Relaxed structures: Pm-3m TmAu(111) on Pnma GeS(100)

3 cells of TmAu(111) on 4 of GeS(100), with [2-1-1] along [021]; the film is strained by +2.6% and −3.2% in the plane and +0.6% along its normal. The learned potential PET-MAD placed the film on the substrate, for up to three pairs of terminations. DFT then relaxed up to 6 Å on each side of the interface, with the rest of the substrate held and the rest of the film rigid, and the same atoms of each slab alone.

The interface (18 Au, 40 Ge, 40 S and 18 Tm atoms), relaxed in r2SCAN+rVV10:
116
Lattice="7.2042 4.4093 0 -7.2042 4.4093 0 0 0 51.2" pbc="T T F"
Ge -0.901 2.646 6.802
Ge 2.701 2.646 6.802
Ge -0.901 7.055 6.802
Ge 2.701 7.055 6.802
S -6.301 4.247 7.113
S -2.699 4.247 7.113
S 0.903 4.247 7.113
S 4.505 4.247 7.113
S -0.897 2.056 9.144
S 2.705 2.056 9.144
S -0.897 6.465 9.144
S 2.705 6.465 9.144
Ge -6.3 4.867 9.445
Ge -2.698 4.867 9.445
Ge 0.904 4.867 9.445
Ge 4.506 4.867 9.445
Ge -4.503 3.83 12.167
Ge -0.9 3.83 12.167
Ge 2.702 3.83 12.167
Ge -0.901 8.239 12.167
S -2.702 2.235 12.462
S 0.9 2.235 12.462
S -2.702 6.644 12.462
S 0.901 6.644 12.462
S -4.503 4.44 14.532
S -0.9 4.44 14.532
S 2.702 4.44 14.532
S 6.304 4.44 14.532
Ge 0.9 1.626 14.828
Ge -2.702 6.035 14.828
Ge 0.901 6.035 14.828
Ge 4.503 6.035 14.828
Ge -4.503 2.784 17.426
Ge -0.901 2.784 17.426
Ge 2.702 2.784 17.426
Ge -0.9 7.193 17.426
S -6.304 4.379 17.722
S -2.702 4.379 17.722
S 0.901 4.379 17.722
S 4.503 4.379 17.722
S -0.9 2.174 19.791
S 2.702 2.174 19.791
S -0.901 6.584 19.791
S 2.702 6.584 19.791
Ge 0.9 0.579 20.087
Ge -2.702 4.988 20.087
Ge 0.9 4.988 20.087
Ge 4.503 4.988 20.087
Ge -4.503 3.83 22.686
Ge -0.9 3.83 22.686
Ge 2.702 3.83 22.686
Ge -0.901 8.239 22.686
S -2.702 2.235 22.981
S 0.9 2.235 22.981
S -2.702 6.644 22.981
S 0.901 6.644 22.981
S -4.503 4.44 25.051
S -0.9 4.44 25.051
S 2.702 4.44 25.051
S 6.304 4.44 25.051
Ge 0.9 1.626 25.346
Ge -2.702 6.035 25.346
Ge 0.901 6.035 25.346
Ge 4.503 6.035 25.346
Ge -0.903 3.232 27.521
Ge -4.301 2.9 27.877
Ge 2.384 2.859 28.163
S -6.238 4.194 28.175
S -2.659 4.609 28.23
Ge -1.025 6.812 28.224
S 4.36 4.161 28.269
S 0.819 4.632 28.252
S -0.849 1.8 30.046
S 2.944 6.756 30.318
Ge -6.185 4.809 30.398
Ge 4.44 4.956 30.47
S 2.275 2.409 30.69
S -0.997 6.838 30.727
Ge -2.917 3.196 32.238
Ge -1.179 5.092 32.272
Tm 0.001 2.576 32.418
Tm 1.202 7.117 32.392
Tm 4.188 3.002 32.555
Au 1.817 4.452 34.002
Au 6.653 4.481 34.022
Au -3.193 4.823 34.161
Tm 4.194 6.041 34.657
Tm -0.686 5.998 34.989
Tm 1.718 1.622 35.088
Au -0.693 3.114 35.727
Au 4.178 3.229 35.687
Au 1.759 7.38 35.658
Tm 1.761 4.595 36.895
Tm 6.525 4.554 36.91
Tm -3.086 4.532 36.973
Au 4.144 6.096 37.747
Au -0.713 6.023 37.95
Au 1.74 1.577 38.009
Tm -0.67 3.107 38.809
Tm 4.133 3.107 38.809
Tm 1.732 7.516 38.809
Au -3.069 4.511 40.147
Au 1.734 4.511 40.147
Au 6.536 4.511 40.147
Tm 1.732 1.625 40.93
Tm -0.669 6.035 40.93
Tm 4.133 6.035 40.93
Au -0.673 3.144 41.858
Au 4.13 3.144 41.858
Au 1.728 7.553 41.858
Tm -3.07 4.577 43.173
Tm 1.732 4.577 43.173
Tm 6.535 4.577 43.173
Au 1.732 1.712 43.785
Au -0.669 6.122 43.785
Au 4.133 6.122 43.785

The strained slab of Pm-3m TmAu(111) alone (18 Au and 18 Tm atoms), relaxed in r2SCAN+rVV10:
36
Lattice="7.2042 4.4093 0 -7.2042 4.4093 0 0 0 25.6" pbc="T T F"
Tm -0.475 3.03 7.52
Tm 4.327 3.03 7.52
Tm 1.926 7.44 7.52
Au -2.877 4.5 8.404
Au 1.926 4.5 8.404
Au 6.729 4.5 8.405
Tm 1.927 1.581 9.446
Tm -0.475 5.99 9.445
Tm 4.328 5.99 9.446
Au -0.475 3.088 10.423
Au 4.328 3.088 10.424
Au 1.925 7.497 10.423
Tm -2.876 4.552 11.493
Tm 1.927 4.553 11.493
Tm 6.73 4.553 11.493
Au 1.927 1.638 12.43
Au -0.475 6.049 12.429
Au 4.328 6.047 12.429
Tm -0.474 3.1 13.437
Tm 4.329 3.1 13.437
Tm 1.928 7.51 13.437
Au -2.873 4.504 14.775
Au 1.93 4.504 14.775
Au 6.732 4.504 14.775
Tm 1.928 1.619 15.558
Tm -0.473 6.028 15.558
Tm 4.329 6.028 15.558
Au -0.477 3.137 16.486
Au 4.326 3.137 16.486
Au 1.924 7.547 16.486
Tm -2.874 4.57 17.801
Tm 1.928 4.57 17.801
Tm 6.731 4.57 17.801
Au 1.928 1.706 18.413
Au -0.473 6.115 18.413
Au 4.329 6.115 18.413

The interface (18 Au, 40 Ge, 40 S and 18 Tm atoms), relaxed in r2SCAN+rVV10:
116
Lattice="7.2042 4.4093 0 -7.2042 4.4093 0 0 0 51.2" pbc="T T F"
Ge -0.901 2.646 6.897
Ge 2.701 2.646 6.897
Ge -0.901 7.055 6.897
Ge 2.701 7.055 6.897
S -6.301 4.247 7.208
S -2.699 4.247 7.208
S 0.903 4.247 7.208
S 4.505 4.247 7.208
S -0.897 2.056 9.239
S 2.705 2.056 9.239
S -0.897 6.465 9.239
S 2.705 6.465 9.239
Ge -6.3 4.867 9.54
Ge -2.698 4.867 9.54
Ge 0.904 4.867 9.54
Ge 4.506 4.867 9.54
Ge -4.503 3.83 12.262
Ge -0.9 3.83 12.262
Ge 2.702 3.83 12.262
Ge -0.901 8.239 12.262
S -2.702 2.235 12.557
S 0.9 2.235 12.557
S -2.702 6.644 12.557
S 0.901 6.644 12.557
S -4.503 4.44 14.627
S -0.9 4.44 14.627
S 2.702 4.44 14.627
S 6.304 4.44 14.627
Ge 0.9 1.626 14.922
Ge -2.702 6.035 14.922
Ge 0.901 6.035 14.922
Ge 4.503 6.035 14.922
Ge -4.503 2.784 17.521
Ge -0.901 2.784 17.521
Ge 2.702 2.784 17.521
Ge -0.9 7.193 17.521
S -6.304 4.379 17.817
S -2.702 4.379 17.817
S 0.901 4.379 17.817
S 4.503 4.379 17.817
S -0.9 2.174 19.887
S 2.702 2.174 19.887
S -0.901 6.584 19.887
S 2.702 6.584 19.887
Ge 0.9 0.579 20.182
Ge -2.702 4.988 20.182
Ge 0.9 4.988 20.182
Ge 4.503 4.988 20.182
Ge -4.503 3.83 22.781
Ge -0.9 3.83 22.781
Ge 2.702 3.83 22.781
Ge -0.901 8.239 22.781
S -2.702 2.235 23.076
S 0.9 2.235 23.076
S -2.702 6.644 23.076
S 0.901 6.644 23.076
S -4.503 4.44 25.146
S -0.9 4.44 25.146
S 2.702 4.44 25.146
S 6.304 4.44 25.146
Ge 0.9 1.626 25.441
Ge -2.702 6.035 25.441
Ge 0.901 6.035 25.441
Ge 4.503 6.035 25.441
Ge -0.764 7.302 28.048
Ge -4.633 2.881 28.068
Ge -1.009 2.688 28.175
Ge 2.833 2.687 28.174
S 0.912 4.226 28.181
S 4.565 4.41 28.335
S -2.756 4.397 28.354
S -6.302 4.423 28.502
Ge 0.916 4.662 30.468
S -0.76 6.373 30.523
S 2.574 6.395 30.521
S -1.075 2.288 30.551
S 2.905 2.275 30.555
Ge -2.721 4.962 30.683
Ge 4.538 4.979 30.672
Ge 0.889 0.9 32.586
Au -3.944 4.047 32.897
Au 5.671 4.149 32.931
Tm 0.832 6.84 32.894
Au 0.947 4.039 32.99
Tm 3.341 2.59 33.364
Tm -1.501 2.678 33.367
Au 3.364 5.589 34.571
Au -1.539 5.593 34.651
Au 0.908 1.591 35.048
Tm -4.018 4.076 35.656
Tm 5.805 4.099 35.67
Tm 0.927 4.357 35.736
Au -1.483 2.724 36.561
Au 3.3 2.687 36.584
Au 0.895 7.072 36.909
Tm -1.579 5.617 37.71
Tm 3.39 5.628 37.705
Tm 0.898 1.283 37.834
Au -3.901 4.152 38.633
Au 0.902 4.152 38.633
Au 5.704 4.152 38.633
Tm -1.498 2.68 39.75
Tm 3.305 2.68 39.75
Tm 0.904 7.09 39.75
Au 0.902 1.256 40.974
Au -1.499 5.665 40.974
Au 3.304 5.665 40.974
Tm -3.901 4.154 41.859
Tm 0.902 4.154 41.859
Tm 5.705 4.154 41.859
Au -1.504 2.673 42.877
Au 3.299 2.673 42.877
Au 0.897 7.082 42.877
Tm 0.898 1.216 43.928
Tm -1.504 5.625 43.928
Tm 3.299 5.625 43.928

The strained slab of Pm-3m TmAu(111) alone (18 Au and 18 Tm atoms), relaxed in r2SCAN+rVV10:
36
Lattice="7.2042 4.4093 0 -7.2042 4.4093 0 0 0 25.6" pbc="T T F"
Au -3.893 4.293 7.499
Au 0.92 4.294 7.499
Au 5.716 4.301 7.5
Tm -1.486 2.76 8.093
Tm 3.32 2.751 8.092
Tm 0.91 7.161 8.093
Au 0.914 1.312 9.269
Au -1.487 5.718 9.276
Au 3.317 5.722 9.268
Tm -3.891 4.196 10.217
Tm 0.918 4.197 10.217
Tm 5.717 4.199 10.217
Au -1.486 2.708 11.111
Au 3.318 2.701 11.11
Au 0.912 7.112 11.113
Tm 0.915 1.239 12.273
Tm -1.487 5.647 12.274
Tm 3.317 5.648 12.273
Au -3.889 4.143 13.128
Au 0.914 4.143 13.128
Au 5.717 4.143 13.128
Tm -1.485 2.671 14.245
Tm 3.317 2.671 14.245
Tm 0.916 7.08 14.245
Au 0.915 1.246 15.47
Au -1.487 5.656 15.47
Au 3.316 5.656 15.47
Tm -3.888 4.145 16.354
Tm 0.915 4.145 16.354
Tm 5.717 4.145 16.354
Au -1.492 2.664 17.372
Au 3.311 2.664 17.372
Au 0.91 7.073 17.372
Tm 0.91 1.206 18.424
Tm -1.491 5.616 18.424
Tm 3.312 5.616 18.424
